Relaxed point defects in PrCuGa3 (I4mm)

Each is one defect in a periodic cell, named by the atoms that it adds and removes. Nearby atoms may have rearranged, and its site needn't be the most stable one. Unless it was free, the lattice is the bulk crystal's, which may come from another functional.

One interstitial H atom (Cu2Ga6HPr2), relaxed in r2SCAN with the lattice free:
11
Lattice="4.3047 4.3415 0.0283 0.0069 -0.0773 -10.257 -2.1209 2.0336 -15.3687" pbc="T T T"
Ga 0.093 3.994 -24.648
Pr 0.058 4.118 -20.567
Ga 2.156 6.177 -19.461
Ga 0.041 2.187 -18.121
Pr 2.173 6.335 -15.351
Ga 0.022 1.943 -12.851
Ga 2.179 4.29 -12.796
Ga 2.138 4.138 -7.694
Cu -0.01 -0.014 -6.552
H 0.005 1.577 -6.207
Cu 2.136 2.246 -1.402
